Relaxed surfaces of Ru8B3 (P63/mmc)

Miller indices refer to the conventional cell with roughly a = 5.6 Å, c = 9.8 Å. A slab's termination, or an adsorbate's site, needn't be the most stable one. Unless it was free, the lattice is the bulk crystal's, which may come from another functional.

A (0001) slab with O added as an adsorbate (B18ORu48), relaxed in r2SCAN with the first 33 atoms held:
67
Lattice="0 9.6096 0 -8.3222 4.8048 0 0 0 22.1625" pbc="T T F"
Ru -1.468 0.848 6.087
Ru -2.774 3.109 6.087
Ru -5.548 3.203 6.055
Ru 0 3.203 6.055
Ru -6.854 5.653 6.087
Ru -4.242 5.653 6.087
Ru -1.306 5.653 6.087
Ru -5.548 7.914 6.087
Ru 0 7.914 6.087
Ru -2.774 8.008 6.055
Ru -7.016 10.457 6.087
Ru -4.08 10.457 6.087
B 0 1.571 7.367
B -6.962 4.019 7.367
B -4.135 4.019 7.367
B -1.413 4.019 7.367
B -2.774 6.376 7.367
B -6.909 8.824 7.367
B -4.187 8.824 7.367
B -1.361 8.824 7.367
B -5.548 11.181 7.367
Ru -1.419 0.819 8.791
Ru -5.548 3.203 8.789
Ru -2.774 3.167 8.791
Ru 0 3.203 8.789
Ru -6.903 5.624 8.791
Ru -4.193 5.624 8.791
Ru -1.355 5.624 8.791
Ru -5.548 7.971 8.791
Ru -2.774 8.008 8.789
Ru 0 7.971 8.791
Ru -6.967 10.429 8.791
Ru -4.129 10.429 8.791
Ru 0 1.634 10.887
Ru -6.896 3.992 10.86
Ru -4.191 3.977 10.859
Ru -1.359 3.988 10.887
Ru -5.546 6.405 10.865
Ru -2.766 6.446 10.86
Ru 0 6.409 10.865
Ru -6.963 8.793 10.887
Ru -4.131 8.781 10.86
Ru -1.426 8.796 10.859
Ru -2.777 11.21 10.865
Ru -5.557 11.251 10.86
B -1.388 0.815 12.298
B -2.762 3.195 12.298
B -6.935 5.62 12.298
B -4.123 5.583 12.268
B -1.374 5.599 12.298
B -5.561 8 12.298
B 0 8.053 12.268
B -6.948 10.404 12.298
B -4.2 10.388 12.268
Ru -6.901 3.999 13.578
Ru -4.182 3.977 13.578
Ru -5.479 6.366 13.6
Ru -2.762 6.438 13.578
Ru 0 6.486 13.6
Ru -4.14 8.782 13.578
Ru -1.421 8.804 13.578
Ru -5.561 11.243 13.578
Ru -2.843 11.171 13.6
Ru 0 1.545 13.656
Ru -1.436 4.032 13.656
Ru -6.887 8.837 13.656
O 0 3.203 14.724

A (0001) slab with O added as an adsorbate (B18ORu48), relaxed in r2SCAN with the first 33 atoms held:
67
Lattice="0 9.6096 0 -8.3222 4.8048 0 0 0 22.1625" pbc="T T F"
Ru -1.468 0.848 6.087
Ru -2.774 3.109 6.087
Ru -5.548 3.203 6.055
Ru 0 3.203 6.055
Ru -6.854 5.653 6.087
Ru -4.242 5.653 6.087
Ru -1.306 5.653 6.087
Ru -5.548 7.914 6.087
Ru 0 7.914 6.087
Ru -2.774 8.008 6.055
Ru -7.016 10.457 6.087
Ru -4.08 10.457 6.087
B 0 1.571 7.367
B -6.962 4.019 7.367
B -4.135 4.019 7.367
B -1.413 4.019 7.367
B -2.774 6.376 7.367
B -6.909 8.824 7.367
B -4.187 8.824 7.367
B -1.361 8.824 7.367
B -5.548 11.181 7.367
Ru -1.419 0.819 8.791
Ru -5.548 3.203 8.789
Ru -2.774 3.167 8.791
Ru 0 3.203 8.789
Ru -6.903 5.624 8.791
Ru -4.193 5.624 8.791
Ru -1.355 5.624 8.791
Ru -5.548 7.971 8.791
Ru -2.774 8.008 8.789
Ru 0 7.971 8.791
Ru -6.967 10.429 8.791
Ru -4.129 10.429 8.791
Ru -2.782 1.606 10.893
Ru -6.903 3.985 10.869
Ru -4.186 3.988 10.87
Ru -1.351 3.994 10.868
Ru -8.318 6.448 10.873
Ru -5.552 6.395 10.869
Ru -2.78 6.447 10.867
Ru -6.973 8.794 10.867
Ru -4.134 8.783 10.868
Ru -1.421 8.785 10.873
Ru -8.314 11.22 10.869
Ru -5.547 11.24 10.87
B -1.36 0.785 12.254
B -2.72 3.23 12.303
B -6.999 5.572 12.311
B -4.14 5.602 12.302
B -1.406 5.615 12.273
B -5.566 8.02 12.273
B -0.003 8.08 12.311
B -6.922 10.394 12.302
B -4.157 10.351 12.303
Ru -6.821 3.938 13.575
Ru -4.205 3.94 13.561
Ru -1.346 4.064 13.6
Ru -5.587 6.398 13.592
Ru -0.012 6.444 13.592
Ru -2.755 6.52 13.576
Ru -7.024 8.736 13.576
Ru -4.193 8.744 13.6
Ru -5.515 11.281 13.561
Ru -2.803 1.618 13.66
Ru -0.002 1.661 13.669
Ru -1.44 8.781 13.669
O -1.404 0.811 14.833
